Relaxed structures: P6/mmm LaCu2(10-10) on R-3m KTbS2(10-14)

2 cells of LaCu2(10-10) on 1 of KTbS2(10-14), with [0001] along [1-210]; the film is strained by +4.9% and +0.9% in the plane and −3.1% along its normal. The learned potential PET-MAD placed the film on the substrate, for up to three pairs of terminations. DFT then relaxed up to 6 Å on each side of the interface, with the rest of the substrate held and the rest of the film rigid, and the same atoms of each slab alone.

The interface (16 Cu, 7 K, 8 La, 14 S and 7 Tb atoms), relaxed in r2SCAN+rVV10:
52
Lattice="4.0382 0 0 0 8.6423 0 0 0 46.08" pbc="T T F"
K 0.005 5.933 6.718
S 2.022 8.427 6.712
Tb 0 1.52 7.093
S 2.021 3.438 7.062
S 0 1.644 9.735
Tb 2.018 3.558 9.809
K 2.021 7.818 9.809
S 4.038 5.407 9.989
S 2.019 3.533 12.583
K 0 1.095 12.761
Tb 0 5.416 12.761
S 2.019 7.299 12.939
S 0 5.42 15.528
K 2.019 2.982 15.706
Tb 2.019 7.303 15.706
S 0 0.543 15.884
S 2.019 7.307 18.472
Tb 0 0.547 18.65
K 0 4.868 18.65
S 2.019 2.43 18.828
S 0 0.543 21.419
K 2.019 6.754 21.523
Tb 2.019 2.419 21.576
S 0 4.293 21.818
S 2.019 2.432 24.322
S 2.019 6.187 24.473
Tb 0.001 4.344 24.572
K 4.036 0.02 24.697
Cu 2.006 2.312 26.567
Cu 2.007 6.588 26.647
Cu 2.004 0.139 27.736
Cu 2.001 4.43 27.717
La 4.023 2.344 28.858
La 4.023 6.657 28.89
Cu 2.003 4.521 30.141
Cu 2.003 0.198 30.162
Cu 2.003 2.366 31.317
Cu 2.003 6.68 31.329
La 4.021 0.205 32.543
La 4.021 4.527 32.543
Cu 2.001 2.366 33.756
Cu 2.001 6.687 33.756
Cu 2.001 0.205 34.926
Cu 2.001 4.526 34.926
La 4.014 2.36 36.101
La 4.014 6.681 36.101
Cu 2.008 0.2 37.352
Cu 2.008 4.521 37.352
Cu 2.009 2.359 38.577
Cu 2.009 6.681 38.577
La 4.027 0.195 39.436
La 4.027 4.517 39.436

The strained slab of P6/mmm LaCu2(10-10) alone (16 Cu and 8 La atoms), relaxed in r2SCAN+rVV10:
24
Lattice="4.0382 0 0 0 8.6423 0 0 0 25.92" pbc="T T F"
Cu 2.001 2.385 6.554
Cu 1.998 6.706 6.554
Cu 1.999 0.225 7.576
Cu 1.999 4.546 7.576
La 4.02 2.387 8.71
La 4.017 6.708 8.71
Cu 2.001 0.228 9.987
Cu 2.001 4.549 9.987
Cu 2.002 2.389 11.165
Cu 2.001 6.71 11.165
La 4.02 0.229 12.394
La 4.02 4.551 12.394
Cu 2.001 2.39 13.607
Cu 2.001 6.711 13.607
Cu 2.001 0.229 14.776
Cu 2.001 4.55 14.776
La 4.014 2.384 15.951
La 4.014 6.705 15.951
Cu 2.008 0.224 17.203
Cu 2.008 4.545 17.203
Cu 2.008 2.383 18.427
Cu 2.008 6.705 18.427
La 4.027 0.219 19.286
La 4.027 4.541 19.286

The interface (16 Cu, 7 K, 8 La, 14 S and 7 Tb atoms), relaxed in r2SCAN+rVV10:
52
Lattice="4.0382 0 0 0 8.6423 0 0 0 48" pbc="T T F"
K 0.005 5.933 7.342
S 2.022 8.427 7.336
Tb 0 1.52 7.717
S 2.021 3.438 7.686
S 0 1.644 10.36
Tb 2.018 3.558 10.433
K 2.021 7.818 10.434
S 4.038 5.407 10.613
S 2.019 3.533 13.208
K 0 1.095 13.386
Tb 0 5.416 13.386
S 2.019 7.299 13.563
S 0 5.42 16.152
K 2.019 2.982 16.33
Tb 2.019 7.303 16.33
S 0 0.543 16.508
S 2.019 7.307 19.097
Tb 0 0.547 19.275
K 0 4.868 19.275
S 2.019 2.43 19.453
S 0.001 0.527 22.034
Tb 2.021 2.408 22.207
K 2.021 6.729 22.154
S 0.002 4.277 22.382
S 2.022 2.422 25.012
Tb 0.003 4.353 25.11
K 0.003 8.627 25.097
S 2.022 6.194 25.19
La 2.029 2.18 27.973
La 2.03 6.423 28.047
Cu 0.005 4.278 28.714
Cu 0.002 8.616 28.979
Cu 4.037 2.173 30.188
Cu 0 6.397 30.218
La 1.994 4.266 31.432
La 2.001 8.611 31.478
Cu 4.012 2.125 32.629
Cu 4.011 6.44 32.639
Cu 4.013 4.286 33.827
Cu 4.013 8.607 33.827
La 1.994 2.126 35.04
La 1.994 6.447 35.04
Cu 4.013 4.286 36.253
Cu 4.013 8.607 36.253
Cu 4.01 2.124 37.41
Cu 4.01 6.446 37.41
La 1.998 4.285 38.633
La 1.998 8.607 38.633
Cu 4.014 2.118 39.818
Cu 4.014 6.439 39.818
Cu 4.016 4.278 40.804
Cu 4.016 8.599 40.804

The strained slab of P6/mmm LaCu2(10-10) alone (16 Cu and 8 La atoms), relaxed in r2SCAN+rVV10:
24
Lattice="4.0382 0 0 0 8.6423 0 0 0 25.92" pbc="T T F"
La 2.005 2.11 6.55
La 2.005 6.431 6.55
Cu 4.023 4.272 7.469
Cu 4.023 8.594 7.469
Cu 4.024 2.112 8.692
Cu 4.024 6.434 8.692
La 2.002 4.275 9.952
La 2.002 8.596 9.952
Cu 4.022 2.118 11.136
Cu 4.022 6.439 11.136
Cu 4.022 4.279 12.308
Cu 4.022 8.6 12.308
La 2.003 2.119 13.521
La 2.003 6.44 13.521
Cu 4.022 4.279 14.734
Cu 4.022 8.6 14.734
Cu 4.019 2.118 15.891
Cu 4.019 6.439 15.891
La 2.007 4.279 17.115
La 2.007 8.6 17.115
Cu 4.023 2.111 18.299
Cu 4.023 6.432 18.299
Cu 4.026 4.271 19.285
Cu 4.026 8.592 19.285

The interface (16 Cu, 7 K, 8 La, 14 S and 7 Tb atoms), relaxed in r2SCAN+rVV10:
52
Lattice="4.0382 0 0 0 8.6423 0 0 0 46.08" pbc="T T F"
K 0.005 5.933 6.525
S 2.022 8.427 6.519
Tb 0 1.52 6.9
S 2.021 3.438 6.869
S 0 1.644 9.543
Tb 2.018 3.558 9.616
K 2.021 7.818 9.617
S 4.038 5.407 9.796
S 2.019 3.533 12.391
K 0 1.095 12.569
Tb 0 5.416 12.569
S 2.019 7.299 12.747
S 0 5.42 15.335
K 2.019 2.982 15.513
Tb 2.019 7.303 15.513
S 0 0.543 15.691
S 2.019 7.307 18.28
Tb 0 0.547 18.458
K 0 4.868 18.458
S 2.019 2.43 18.636
S 0 0.527 21.224
Tb 2.019 2.421 21.387
K 2.019 6.753 21.43
S 0 4.324 21.565
S 2.019 2.38 24.141
Tb 4.038 4.229 24.273
K 0 8.605 24.276
S 2.018 6.047 24.929
Cu 2.02 3.237 26.365
Cu 2.02 7.703 26.625
La 0.003 5.598 27.725
La 0 1.311 27.872
Cu 2.021 3.5 28.787
Cu 2.021 7.799 28.976
Cu 2.022 1.36 30.131
Cu 2.023 5.619 30.081
La 0.006 3.509 31.272
La 0.005 7.822 31.345
Cu 2.029 1.362 32.557
Cu 2.029 5.683 32.557
Cu 2.029 3.522 33.726
Cu 2.029 7.844 33.726
La 0.011 1.362 34.94
La 0.011 5.683 34.94
Cu 2.03 3.524 36.164
Cu 2.03 7.845 36.164
Cu 2.032 1.362 37.286
Cu 2.032 5.683 37.286
La 0.005 3.513 38.51
La 0.005 7.835 38.51
Cu 2.02 1.349 39.63
Cu 2.02 5.67 39.63

The strained slab of P6/mmm LaCu2(10-10) alone (16 Cu and 8 La atoms), relaxed in r2SCAN+rVV10:
24
Lattice="4.0382 0 0 0 8.6423 0 0 0 26.88" pbc="T T F"
Cu 2.027 3.499 6.916
Cu 2.027 7.82 6.916
La 0.007 1.34 8.072
La 0.007 5.661 8.072
Cu 2.028 3.502 9.257
Cu 2.028 7.823 9.257
Cu 2.029 1.341 10.398
Cu 2.029 5.662 10.398
La 0.01 3.503 11.65
La 0.01 7.824 11.65
Cu 2.032 1.345 12.849
Cu 2.032 5.666 12.849
Cu 2.032 3.506 14.019
Cu 2.032 7.827 14.019
La 0.013 1.345 15.232
La 0.013 5.667 15.232
Cu 2.033 3.507 16.456
Cu 2.033 7.828 16.456
Cu 2.034 1.345 17.579
Cu 2.034 5.666 17.579
La 0.008 3.497 18.803
La 0.008 7.818 18.803
Cu 2.023 1.333 19.923
Cu 2.023 5.654 19.923
